Relaxed crystal structures

Pd4PtInP (P4/mmm), relaxed in r2SCAN:
{"group": "P4/mmm", "cell": {"a": 3.949, "c": 6.987}, "sites": [["Pt", "1a", 0, 0, 0], ["Pd", "4i", 0, 0.5, 0.2992], ["In", "1c", 0.5, 0.5, 0], ["P", "1b", 0, 0, 0.5]]}
